Relaxed structures from a DFT study of a 3-layer stack of MoSe2 in AbA CaC AbA stacking; sites lettered from the bottom, anions in capitals

They can include metastable forms, forms that only their symmetry keeps from distorting, and reference structures, such as a clean host or a free molecule. Many lattices were held, and may come from another functional.

A free-standing sheet (3 Mo and 6 Se atoms), relaxed in optB86b-vdW:
9
Lattice="2.8502 -1.6456 0 2.8502 1.6456 0 0 0 31" pbc="T T F"
Se 0 0 7.289
Mo 1.9 0 8.968
Se 0 0 10.648
Se 3.8 0 13.819
Mo 0 0 15.5
Se 3.8 0 17.181
Se 0 0 20.352
Mo 1.9 0 22.032
Se 0 0 23.711
